Relaxed structures: Pnma CoB(210) on Pnma CaSnO3(010)

2 cells of CoB(210) on 2 of CaSnO3(010), with [001] along [101]; the film is strained by +2.8% and −1.1% in the plane and −0.5% along its normal. The learned potential PET-MAD placed the film on the substrate, for up to three pairs of terminations. DFT then relaxed up to 6 Å on each side of the interface, with the rest of the substrate held and the rest of the film rigid, and the same atoms of each slab alone.

The interface (48 B, 20 Ca, 48 Co, 60 O and 20 Sn atoms), relaxed in r2SCAN+rVV10:
196
Lattice="5.5101 5.6828 0 -5.5101 5.6828 0 0 0 43.2" pbc="T T F"
O -2.284 2.615 6.564
O -0.472 5.455 6.565
O 5.038 5.455 6.565
O -2.284 8.298 6.564
Ca -0.125 3.196 6.753
Ca -2.627 6.036 6.753
Ca 2.883 6.036 6.753
Ca -0.126 8.879 6.753
O 1.038 1.751 8.129
O -3.792 4.591 8.13
O 1.718 4.591 8.13
O 1.038 7.433 8.129
Sn 2.738 2.852 8.521
Sn -5.492 5.694 8.521
Sn 0.018 5.694 8.521
Sn 2.738 8.534 8.521
O -1.047 3.944 8.942
O -1.706 6.785 8.942
O 3.804 6.785 8.942
O -1.047 9.626 8.942
Ca -0.071 2.531 10.509
O 2.184 3.063 10.496
Ca -2.684 5.372 10.509
Ca 2.826 5.372 10.509
O -4.939 5.904 10.496
O 0.571 5.904 10.496
Ca -0.071 8.214 10.509
O 2.184 8.746 10.496
O -1.087 3.982 12.038
O -1.668 6.824 12.038
O 3.842 6.824 12.038
O -1.087 9.665 12.038
Sn 0 0 12.464
Sn -2.755 2.841 12.464
Sn 2.755 2.841 12.464
Sn 0 5.683 12.464
O 1.087 1.7 12.889
O -3.842 4.542 12.889
O 1.668 4.542 12.889
O 1.087 7.383 12.889
O -2.185 2.624 14.435
Ca 0.077 3.147 14.435
O -0.57 5.465 14.435
O 4.94 5.465 14.435
Ca -2.832 5.989 14.435
Ca 2.678 5.989 14.435
O -2.185 8.307 14.435
Ca 0.077 8.83 14.435
O 1.087 1.7 15.981
O -3.842 4.542 15.981
O 1.668 4.542 15.981
O 1.087 7.383 15.981
Sn 0 0 16.407
Sn -2.755 2.841 16.407
Sn 2.755 2.841 16.407
Sn 0 5.683 16.407
O -1.087 3.982 16.832
O -1.668 6.824 16.832
O 3.842 6.824 16.832
O -1.087 9.665 16.832
Ca -0.077 2.535 18.378
O 2.185 3.059 18.378
Ca -2.678 5.377 18.378
Ca 2.832 5.377 18.378
O -4.94 5.9 18.378
O 0.57 5.9 18.378
Ca -0.077 8.218 18.378
O 2.185 8.742 18.378
O -1.074 3.995 19.932
O -1.661 6.836 19.924
O 3.838 6.832 19.946
O -1.083 9.665 19.934
Sn 0 0.015 20.349
Sn 0.007 5.71 20.346
Sn -2.744 2.859 20.352
Sn -2.753 8.525 20.353
O 1.074 1.724 20.694
O -3.834 4.561 20.72
O 1.678 4.563 20.725
O 1.088 7.418 20.689
Ca 0.105 3.219 22.181
Ca 0.041 8.864 22.175
O 4.918 5.42 22.324
O -0.578 5.495 22.335
Ca -2.837 5.954 22.31
Ca 2.715 5.97 22.294
O -2.111 2.713 22.35
O -2.197 8.305 22.357
O 1.143 7.397 23.502
O 0.99 1.655 23.57
O -3.977 4.433 23.688
O 1.576 4.46 23.682
Sn 0.128 5.88 24.247
Sn 0.03 0.052 24.298
Sn 2.541 2.745 24.299
Sn 2.668 8.518 24.272
O 3.645 6.638 24.537
O -2.033 6.501 24.559
O -1.18 9.546 24.899
O -0.814 4.142 25.077
B 3.844 4.363 26.17
B -1.05 4.926 26.287
Co -2.896 5.812 26.342
B 1.062 1.525 26.438
B 1.681 7.888 26.432
Co 3.264 6.332 26.452
Co 0.377 3.442 26.553
Co -0.227 8.568 26.602
Co 0.659 6.165 26.826
B 2.172 4.646 26.888
Co -2.823 8.333 26.932
B 1.458 9.635 26.928
Co 0.072 11.171 26.901
B -0.612 1.757 27.029
Co -2.172 3.259 26.958
B -1.265 6.763 26.997
B 2.18 5.995 28.218
B -2.635 6.714 28.225
B -0.586 3.159 28.288
B 0.135 9.591 28.276
Co 3.696 4.536 28.378
Co -1.165 5.183 28.404
Co 1.511 8.04 28.427
Co 0.893 1.693 28.474
Co 1.189 4.262 28.801
Co -3.672 4.965 28.761
Co 3.864 7.104 28.812
Co -0.969 7.784 28.834
B 2.612 2.737 28.993
B -2.238 3.444 28.99
B 5.371 5.593 28.993
B 0.532 6.274 28.97
B 1.261 2.707 30.221
B -2.191 4.823 30.196
B 4.004 5.543 30.188
B 0.555 7.648 30.216
Co -0.705 3.313 30.361
Co 2.04 6.156 30.364
Co -2.803 6.848 30.355
Co -0.036 9.697 30.351
Co 0.184 0.935 30.757
Co 2.939 3.776 30.757
Co -0.477 5.911 30.759
Co 2.278 8.752 30.759
B 0.98 4.384 30.916
B -3.848 5.112 30.912
B 3.735 7.225 30.916
B -1.093 7.953 30.912
B -0.373 4.368 32.14
B -3.812 6.484 32.144
B 2.382 7.21 32.14
B -1.057 9.325 32.144
Co 1.083 2.844 32.298
Co -2.334 4.979 32.298
Co 3.838 5.685 32.298
Co 0.421 7.82 32.298
Co -1.415 2.582 32.71
Co 1.34 5.423 32.71
Co -2.09 7.555 32.718
Co 0.665 10.397 32.718
B 0.056 1.085 32.846
B 2.811 3.926 32.846
B -0.64 6.039 32.847
B 2.115 8.88 32.847
B 0.108 2.43 34.106
B 2.863 5.271 34.106
B -1.962 5.986 34.107
B 0.792 8.827 34.107
Co -0.523 4.471 34.203
Co -3.936 6.634 34.212
Co 2.232 7.313 34.203
Co -1.181 9.475 34.212
Co 1.837 3.497 34.632
Co -3.005 4.207 34.618
Co 4.593 6.339 34.632
Co -0.25 7.048 34.618
B -1.539 2.737 34.789
B 1.216 5.578 34.789
B -2.251 7.667 34.796
B 0.504 10.508 34.796
Co 0.012 2.539 36.142
Co 2.767 5.381 36.142
Co -2.079 6.074 36.138
Co 0.676 8.916 36.138
B -1.461 4.056 36.194
B 1.294 6.897 36.194
B -3.546 7.59 36.215
B -0.79 10.432 36.215
Co 0.29 5.138 36.449
Co -4.593 5.784 36.445
Co 3.045 7.979 36.449
Co -1.838 8.626 36.445
B 1.708 3.664 36.67
B -3.174 4.313 36.668
B 4.464 6.505 36.67
B -0.419 7.154 36.668

The strained slab of Pnma CoB(210) alone (48 B and 48 Co atoms), relaxed in r2SCAN+rVV10:
96
Lattice="5.5101 5.6828 0 -5.5101 5.6828 0 0 0 24" pbc="T T F"
B 1.143 1.554 6.874
B 3.898 4.395 6.874
B -0.975 5.049 6.874
B 1.78 7.891 6.874
Co 0.448 3.558 7.06
Co -2.925 5.759 7.064
Co 3.203 6.399 7.06
Co -0.17 8.6 7.064
B -0.563 1.811 7.35
B 2.192 4.653 7.35
B -1.233 6.803 7.335
B 1.522 9.645 7.335
Co -2.037 3.335 7.372
Co 0.718 6.176 7.372
Co -2.7 8.318 7.372
Co 0.055 11.159 7.372
B -0.487 3.151 8.737
B 2.268 5.992 8.737
B -2.545 6.728 8.733
B 0.21 9.57 8.733
Co 0.987 1.68 8.903
Co 3.743 4.521 8.903
Co -1.124 5.204 8.89
Co 1.631 8.046 8.89
Co 1.243 4.269 9.294
Co -3.625 4.928 9.287
Co 3.999 7.11 9.294
Co -0.87 7.77 9.287
B -2.154 3.444 9.432
B 0.601 6.285 9.432
B -2.824 8.429 9.434
B -0.068 11.271 9.434
B 1.336 2.706 10.679
B -2.118 4.816 10.683
B 4.091 5.547 10.679
B 0.637 7.658 10.683
Co -0.634 3.318 10.829
Co 2.121 6.16 10.829
Co -2.722 6.856 10.823
Co 0.033 9.697 10.823
Co 0.263 0.937 11.229
Co 3.018 3.778 11.229
Co -0.399 5.913 11.232
Co 2.356 8.754 11.232
B 1.059 4.386 11.388
B -3.77 5.114 11.384
B 3.814 7.227 11.388
B -1.015 7.955 11.384
B -0.295 4.37 12.613
B -3.734 6.486 12.616
B 2.46 7.212 12.613
B -0.979 9.327 12.616
Co 1.161 2.846 12.77
Co -2.256 4.981 12.771
Co 3.916 5.687 12.77
Co 0.499 7.822 12.771
Co -1.336 2.584 13.183
Co 1.419 5.426 13.183
Co -2.012 7.557 13.19
Co 0.743 10.399 13.19
B 0.135 1.087 13.318
B 2.89 3.928 13.318
B -0.562 6.041 13.319
B 2.193 8.883 13.319
B 0.186 2.432 14.578
B 2.941 5.273 14.578
B -1.884 5.988 14.579
B 0.871 8.829 14.579
Co -0.445 4.473 14.675
Co -3.858 6.636 14.684
Co 2.31 7.315 14.675
Co -1.103 9.477 14.684
Co 1.916 3.499 15.104
Co -2.926 4.209 15.091
Co 4.671 6.341 15.104
Co -0.171 7.05 15.091
B -1.46 2.739 15.262
B 1.295 5.58 15.262
B -2.173 7.669 15.268
B 0.582 10.51 15.268
Co 0.09 2.541 16.614
Co 2.845 5.383 16.614
Co -2.001 6.076 16.611
Co 0.754 8.918 16.611
B -1.383 4.058 16.667
B 1.372 6.899 16.667
B -3.467 7.592 16.687
B -0.712 10.434 16.687
Co 0.368 5.14 16.921
Co -4.514 5.786 16.917
Co 3.123 7.981 16.921
Co -1.759 8.628 16.917
B 1.787 3.666 17.143
B -3.096 4.315 17.14
B 4.542 6.507 17.143
B -0.341 7.156 17.14

The interface (48 B, 20 Ca, 48 Co, 60 O and 20 Sn atoms), relaxed in r2SCAN+rVV10:
196
Lattice="5.5101 5.6828 0 -5.5101 5.6828 0 0 0 44.8" pbc="T T F"
O -1.015 3.949 7.214
O -1.742 6.789 7.215
O 3.768 6.789 7.215
O -1.015 9.632 7.214
Sn -2.663 2.871 7.626
Sn -0.091 5.712 7.626
Sn 5.419 5.712 7.626
Sn -2.663 8.554 7.626
O 1.173 1.613 7.964
O -3.928 4.454 7.965
O 1.582 4.454 7.965
O 1.173 7.296 7.964
Ca 0.101 3.129 9.497
Ca -2.856 5.971 9.497
Ca 2.654 5.971 9.497
Ca 0.101 8.812 9.497
O -2.178 2.624 9.58
O -0.577 5.465 9.58
O 4.933 5.465 9.58
O -2.178 8.307 9.58
O 1.091 1.69 11.083
O -3.847 4.531 11.085
O 1.663 4.531 11.085
O 1.09 7.373 11.083
Sn 0 5.676 11.539
Sn -2.755 8.518 11.538
Sn 2.755 8.518 11.538
Sn 0 11.359 11.539
O -1.087 3.982 11.962
O -1.668 6.824 11.962
O 3.842 6.824 11.962
O -1.087 9.665 11.962
Ca -0.077 2.535 13.508
O 2.185 3.059 13.508
Ca -2.678 5.377 13.508
Ca 2.832 5.377 13.508
O -4.94 5.9 13.508
O 0.57 5.9 13.508
Ca -0.077 8.218 13.508
O 2.185 8.742 13.508
O -1.087 3.982 15.053
O -1.668 6.824 15.053
O 3.842 6.824 15.053
O -1.087 9.665 15.053
Sn 0 0 15.479
Sn -2.755 2.841 15.479
Sn 2.755 2.841 15.479
Sn 0 5.683 15.479
O 1.087 1.7 15.904
O -3.842 4.542 15.904
O 1.668 4.542 15.904
O 1.087 7.383 15.904
O -2.185 2.624 17.45
Ca 0.077 3.147 17.45
O -0.57 5.465 17.45
O 4.94 5.465 17.45
Ca -2.832 5.989 17.45
Ca 2.678 5.989 17.45
O -2.185 8.307 17.45
Ca 0.077 8.83 17.45
O 1.087 1.7 18.996
O -3.842 4.542 18.996
O 1.668 4.542 18.996
O 1.087 7.383 18.996
Sn 0 0 19.422
Sn -2.755 2.841 19.422
Sn 2.755 2.841 19.422
Sn 0 5.683 19.422
O -1.087 3.982 19.847
O -1.668 6.824 19.847
O 3.842 6.824 19.847
O -1.087 9.665 19.847
Ca -0.05 2.567 21.368
O 2.226 3.058 21.389
Ca -2.654 5.369 21.378
Ca 2.808 5.39 21.395
O -4.908 5.937 21.388
O 0.515 5.862 21.392
Ca -0.094 8.193 21.398
O 2.165 8.736 21.387
O -1.108 3.901 23.008
O -1.707 6.785 23.044
O 3.854 6.804 23.029
O -1.038 9.694 23.006
Sn -5.43 5.715 23.345
Sn 2.774 2.878 23.36
Sn -0.013 5.627 23.383
Sn 2.676 8.467 23.35
O 1.705 4.588 23.648
O 0.962 7.394 23.685
O 1.154 1.738 23.787
O -3.812 4.54 23.811
Ca -0.232 2.849 25.255
Ca 2.803 5.71 25.26
Ca -2.729 6.059 25.254
Ca 0.178 8.919 25.267
O -0.548 5.251 25.369
O 5.214 5.814 25.433
O 2.935 8.1 25.413
O -2.139 8.641 25.374
B -0.235 5.337 26.828
B -2.431 8.687 26.844
B -5.246 5.804 26.864
B 2.608 8.238 26.875
Co 1.18 3.784 27.532
Co -3.711 4.466 27.534
Co 3.943 6.625 27.639
Co -0.927 7.282 27.564
B 0.149 1.957 27.824
B 2.896 4.757 27.807
B -1.9 5.511 27.841
Co 1.418 6.33 27.765
Co -3.436 7.055 27.787
B 0.895 8.34 27.782
Co -1.334 3.507 27.872
Co -0.659 9.865 27.868
B -1.112 1.884 29.235
B 1.629 4.721 29.179
B -1.849 6.807 29.191
B 0.934 9.632 29.202
Co 0.304 0.333 29.284
Co 3.055 3.162 29.282
Co -0.344 5.343 29.311
Co 2.404 8.159 29.299
Co 0.553 2.903 29.735
Co -2.845 5.087 29.745
Co 3.302 5.72 29.747
Co -0.075 7.928 29.749
B -1.408 3.568 29.899
B 1.349 6.405 29.867
B -3.495 7.103 29.879
B -0.731 9.934 29.893
B 2.07 2.802 31.106
B -2.769 3.508 31.106
B 4.826 5.641 31.11
B -0.007 6.352 31.103
Co -1.304 1.989 31.277
Co 1.445 4.833 31.268
Co -1.971 6.979 31.275
Co 0.785 9.824 31.28
Co -1.074 4.596 31.667
Co -4.491 6.73 31.669
Co 1.681 7.437 31.667
Co -1.736 9.572 31.669
B 0.403 3.09 31.822
B -3.034 5.203 31.826
B 3.158 5.932 31.822
B -0.279 8.044 31.826
B 0.439 4.462 33.053
B -4.387 5.188 33.05
B 3.194 7.303 33.053
B -1.632 8.029 33.05
Co 1.917 2.957 33.208
Co -2.931 3.663 33.208
Co 4.672 5.798 33.208
Co -0.176 6.505 33.208
Co -0.594 2.692 33.628
Co 2.161 5.534 33.628
Co -2.673 6.243 33.62
Co 0.082 9.085 33.62
B 0.856 1.176 33.757
B 3.611 4.017 33.757
B -1.203 4.746 33.756
B 1.552 7.587 33.756
B -0.466 1.123 35.017
B 2.289 3.964 35.017
B -1.151 6.091 35.016
B 1.604 8.932 35.016
Co 0.315 4.612 35.122
Co -4.537 5.291 35.113
Co 3.07 7.453 35.122
Co -1.782 8.132 35.113
Co 1.247 2.185 35.528
Co -2.176 4.317 35.542
Co 4.002 5.027 35.528
Co 0.579 7.158 35.542
B -0.755 2.804 35.706
B 2 5.645 35.706
B -2.798 6.398 35.699
B -0.043 9.239 35.699
Co -0.583 1.211 37.048
Co 2.172 4.053 37.048
B -2.049 2.727 37.125
B 0.706 5.569 37.125
Co -1.247 6.2 37.052
B -2.72 7.717 37.104
Co 1.508 9.042 37.052
B 0.035 10.558 37.104
Co -0.342 3.763 37.355
Co -3.724 5.957 37.359
Co 2.413 6.604 37.355
Co -0.969 8.799 37.359
B 1.077 2.291 37.578
B -2.305 4.483 37.581
B 3.832 5.132 37.578
B 0.45 7.325 37.581
